Relaxed structures: Ibam SiSe2(010) on I-42d CuInSe2(110)

4 cells of SiSe2(010) on 3 of CuInSe2(110), with [001] along [001]; the film is strained by +2.1% and −0.8% in the plane and −1.1% along its normal. The learned potential PET-MAD placed the film on the substrate, for up to three pairs of terminations. DFT then relaxed up to 6 Å on each side of the interface, with the rest of the substrate held and the rest of the film rigid, and the same atoms of each slab alone.

The interface (33 Cu, 33 In, 130 Se and 32 Si atoms), relaxed in r2SCAN+rVV10:
228
Lattice="-9.4933 6.689 0 -2.323 -13.3781 0 0 0 53.76" pbc="T T F"
Se -9.264 -5.762 6.609
Se -2.161 -5.762 6.609
Se -4.551 0.927 6.609
Se -4.711 -9.3 6.776
Se -7.101 -2.611 6.776
Se -9.491 4.078 6.776
In -11.335 -6.863 7.481
In -4.231 -6.863 7.481
Cu -9.149 -3.615 7.497
Cu -2.046 -3.615 7.497
In -6.622 -0.174 7.481
Cu -4.436 3.074 7.497
Cu -8.508 -6.563 8.718
Cu -1.404 -6.563 8.718
Cu -3.794 0.126 8.718
Se -8.233 -9.035 8.821
Se -10.623 -2.346 8.821
Se -3.52 -2.346 8.821
In -3.51 -10.113 8.923
In -5.9 -3.424 8.923
In -8.29 3.265 8.923
Se -6.084 -6 9.053
Se -8.474 0.689 9.053
Se -1.371 0.689 9.053
Se -9.532 -5.927 10.822
Se -2.429 -5.927 10.822
Se -4.819 0.762 10.822
In -7.067 -10.001 10.945
Cu -4.722 -6.695 10.929
In -9.457 -3.312 10.945
In -2.354 -3.312 10.945
Cu -7.112 -0.006 10.929
Cu -0.009 -0.006 10.929
Se -4.625 -9.105 11.08
Se -7.015 -2.416 11.08
Se -9.405 4.273 11.08
Se -3.438 -12.441 12.87
Se -5.829 -5.752 12.87
Se -8.219 0.937 12.87
Cu -3.518 -10.033 12.994
In -8.265 -6.689 12.994
In -1.162 -6.689 12.994
Cu -5.908 -3.344 12.994
In -3.552 0 12.994
Cu -8.298 3.345 12.994
Se -10.718 -2.609 13.117
Se -3.614 -2.609 13.117
Se -6.004 4.08 13.117
Se -4.776 -9.298 14.916
Se -7.166 -2.609 14.916
Se -9.556 4.08 14.916
In -4.713 -6.689 15.039
Cu -9.46 -3.344 15.039
Cu -2.357 -3.344 15.039
In -7.103 0 15.039
In 0 0 15.039
Cu -4.747 3.345 15.039
Se -9.38 -5.752 15.163
Se -2.277 -5.752 15.163
Se -4.667 0.937 15.163
Se -8.185 -9.096 16.961
Se -10.575 -2.407 16.961
Se -3.472 -2.407 16.961
In -3.518 -10.033 17.085
Cu -8.265 -6.689 17.085
Cu -1.162 -6.689 17.085
In -5.908 -3.344 17.085
Cu -3.552 0 17.085
In -8.298 3.345 17.085
Se -5.971 -5.954 17.209
Se -8.361 0.735 17.209
Se -1.258 0.735 17.209
Se -9.523 -5.954 19.007
Se -2.419 -5.954 19.007
Se -4.809 0.735 19.007
Cu -4.713 -6.689 19.131
In -9.46 -3.344 19.131
In -2.357 -3.344 19.131
Cu -7.103 0 19.131
Cu 0 0 19.131
In -4.747 3.345 19.131
Se -4.634 -9.096 19.254
Se -7.024 -2.407 19.254
Se -9.414 4.282 19.254
Se -3.438 -12.441 21.053
Se -5.829 -5.752 21.053
Se -8.219 0.937 21.053
Cu -3.518 -10.033 21.176
In -8.265 -6.689 21.176
In -1.162 -6.689 21.176
Cu -5.908 -3.344 21.176
In -3.552 0 21.176
Cu -8.298 3.345 21.176
Se -10.718 -2.609 21.3
Se -3.614 -2.609 21.3
Se -6.004 4.08 21.3
Se -4.769 -9.281 23.066
Se -7.148 -2.617 23.107
Se -9.577 4.063 23.069
Cu -7.059 -10.023 23.24
In -4.743 -6.675 23.235
Cu -9.462 -3.304 23.247
In -7.143 -0.015 23.224
In -0.003 -0.023 23.201
Se -9.405 -5.724 23.333
Cu -2.387 -3.344 23.253
Se -4.709 0.937 23.336
Se -2.294 -5.76 23.371
Se -8.226 -8.939 25.057
In -3.417 -10.006 25.186
Se -10.527 -2.297 25.165
Se -3.469 -2.331 25.154
In -8.247 3.35 25.205
In -5.876 -3.316 25.293
Se -1.371 0.776 25.274
Cu -8.441 -6.503 25.414
Se -6.048 -5.921 25.378
Cu -3.733 0.126 25.402
Se -8.426 0.747 25.375
Cu -1.347 -6.545 25.478
In -4.457 2.967 26.574
Cu -9.243 6.492 26.625
Cu -4.356 -6.874 26.7
Cu -6.754 -0.201 26.732
In -2.049 -3.724 26.812
In -9.233 -3.607 27.003
Se -4.654 -9.156 27.288
Se -9.578 -6.056 27.437
Se -9.368 4.255 27.355
Se -6.97 -2.445 27.486
Se -4.731 0.659 27.482
Se -2.363 -6.093 27.581
Se -1.862 -0.4 29.837
Se -6.579 2.94 29.844
Se -9.498 -2.069 30.133
Se -3.819 -8.876 30.542
Se -8.288 -5.697 30.53
Se -4.545 -5.079 30.502
Se -0.851 -4.025 30.577
Se -5.608 -0.725 30.623
Si -1.128 -1.919 31.379
Si -3.526 -0.27 31.402
Si -5.883 1.395 31.381
Si -8.263 3.099 31.379
Si -1.812 -8.774 31.561
Si -8.902 -3.783 31.559
Si -4.054 -6.945 31.72
Si -6.435 -5.267 31.765
Se -8.548 5.194 32.238
Se -3.822 1.824 32.261
Se -2.029 -6.845 32.765
Se -10.831 -3.958 32.767
Se -7.05 -3.347 32.828
Se -2.831 -1.852 32.887
Se -7.618 1.482 32.852
Se -5.921 -7.094 33.026
Se -4.076 -9.151 35.168
Se -8.822 -5.807 35.168
Se -4.396 -4.582 35.168
Se -9.143 -1.238 35.168
Se -5.288 -0.79 35.168
Se -0.861 0.434 35.168
Se -10.034 2.554 35.168
Se -5.608 3.779 35.168
Si -3.632 -11.049 36.355
Si -6.003 -9.376 36.366
Si -8.378 -7.704 36.355
Si -10.75 -6.031 36.366
Si -2.468 -4.359 36.366
Si -4.843 -2.688 36.355
Si -7.215 -1.014 36.366
Si -9.59 0.657 36.355
Se -6.454 -7.482 37.558
Se -2.023 -6.254 37.554
Se -11.201 -4.138 37.558
Se -6.77 -2.909 37.554
Se -2.919 -2.466 37.558
Se -7.666 0.879 37.558
Se -3.235 2.107 37.554
Se -7.982 5.452 37.554
Se -3.79 -8.763 39.933
Se -8.537 -5.418 39.933
Se -4.682 -4.971 39.934
Se -9.428 -1.626 39.934
Se -5.002 -0.402 39.933
Se -1.147 0.046 39.934
Se -9.749 2.943 39.933
Se -5.893 3.391 39.934
Si -1.862 -8.539 41.132
Si -4.238 -6.868 41.12
Si -6.609 -5.195 41.132
Si -8.984 -3.524 41.12
Si -0.703 -1.851 41.12
Si -3.074 -0.178 41.132
Si -5.449 1.493 41.12
Si -7.821 3.166 41.132
Se -6.164 -7.09 42.32
Se -2.313 -6.646 42.323
Se -10.911 -3.745 42.32
Se -7.06 -3.302 42.323
Se -2.629 -2.073 42.32
Se -7.376 1.271 42.32
Se -3.525 1.715 42.323
Se -8.272 5.059 42.323
Se -4.08 -9.168 44.719
Se -8.826 -5.824 44.719
Se -4.393 -4.572 44.717
Se -9.139 -1.227 44.717
Se -5.291 -0.807 44.719
Se -0.858 0.445 44.717
Se -10.038 2.537 44.719
Se -5.604 3.79 44.717
Si -3.631 -11.052 45.921
Si -6.004 -9.378 45.92
Si -8.378 -7.707 45.921
Si -10.751 -6.033 45.92
Si -2.469 -4.361 45.92
Si -4.843 -2.691 45.921
Si -7.216 -1.016 45.92
Si -9.59 0.654 45.921
Se -6.469 -7.517 47.145
Se -2.01 -6.227 47.139
Se -11.216 -4.173 47.145
Se -6.757 -2.883 47.139
Se -2.934 -2.501 47.145
Se -7.681 0.844 47.145
Se -3.222 2.134 47.139
Se -7.969 5.478 47.139

The strained slab of Ibam SiSe2(010) alone (64 Se and 32 Si atoms), relaxed in r2SCAN+rVV10:
96
Lattice="-9.4933 6.689 0 -2.323 -13.3781 0 0 0 30.24" pbc="T T F"
Se -3.783 -8.715 6.739
Se -8.529 -5.371 6.736
Se -4.704 -4.984 6.719
Se -9.451 -1.64 6.72
Se -4.994 -0.346 6.735
Se -1.167 0.039 6.721
Se -9.739 2.997 6.734
Se -5.912 3.385 6.724
Si -1.865 -8.517 7.947
Si -4.237 -6.842 7.949
Si -6.611 -5.171 7.945
Si -8.984 -3.499 7.946
Si -0.702 -1.823 7.946
Si -3.076 -0.15 7.945
Si -5.447 1.523 7.948
Si -7.823 3.195 7.946
Se -2.309 -6.628 9.145
Se -7.056 -3.283 9.143
Se -3.521 1.735 9.147
Se -8.269 5.08 9.145
Se -6.158 -7.046 9.158
Se -10.903 -3.704 9.158
Se -2.623 -2.029 9.155
Se -7.368 1.316 9.155
Se -4.074 -9.119 11.544
Se -8.821 -5.775 11.544
Se -4.395 -4.55 11.544
Se -9.141 -1.206 11.544
Se -5.286 -0.758 11.544
Se -0.86 0.467 11.544
Se -10.033 2.587 11.544
Se -5.606 3.811 11.544
Si -3.63 -11.017 12.731
Si -6.002 -9.343 12.742
Si -8.377 -7.672 12.731
Si -10.748 -5.999 12.742
Si -2.467 -4.327 12.742
Si -4.842 -2.655 12.731
Si -7.214 -0.982 12.742
Si -9.589 0.689 12.731
Se -6.453 -7.45 13.934
Se -2.022 -6.222 13.93
Se -11.199 -4.106 13.934
Se -6.768 -2.877 13.93
Se -2.918 -2.433 13.934
Se -7.664 0.911 13.934
Se -3.234 2.14 13.93
Se -7.98 5.484 13.93
Se -3.789 -8.731 16.309
Se -8.535 -5.386 16.309
Se -4.68 -4.939 16.31
Se -9.427 -1.594 16.31
Se -5 -0.369 16.309
Se -1.145 0.078 16.31
Se -9.747 2.975 16.309
Se -5.892 3.423 16.31
Si -1.861 -8.507 17.508
Si -4.236 -6.836 17.497
Si -6.608 -5.163 17.508
Si -8.983 -3.492 17.497
Si -0.701 -1.819 17.497
Si -3.073 -0.146 17.508
Si -5.448 1.525 17.497
Si -7.819 3.199 17.508
Se -6.162 -7.058 18.696
Se -2.312 -6.614 18.699
Se -10.909 -3.713 18.696
Se -7.059 -3.27 18.699
Se -2.628 -2.041 18.696
Se -7.374 1.304 18.696
Se -3.524 1.747 18.699
Se -8.27 5.092 18.699
Se -4.078 -9.136 21.095
Se -8.825 -5.792 21.095
Se -4.391 -4.54 21.093
Se -9.138 -1.195 21.093
Se -5.29 -0.775 21.095
Se -0.856 0.477 21.093
Se -10.037 2.569 21.095
Se -5.603 3.822 21.093
Si -3.63 -11.02 22.297
Si -6.003 -9.345 22.296
Si -8.376 -7.675 22.297
Si -10.749 -6.001 22.296
Si -2.468 -4.329 22.296
Si -4.841 -2.659 22.297
Si -7.215 -0.984 22.296
Si -9.588 0.686 22.297
Se -6.468 -7.485 23.521
Se -2.009 -6.195 23.515
Se -11.214 -4.141 23.521
Se -6.755 -2.851 23.515
Se -2.933 -2.469 23.521
Se -7.679 0.876 23.521
Se -3.22 2.166 23.515
Se -7.967 5.511 23.515
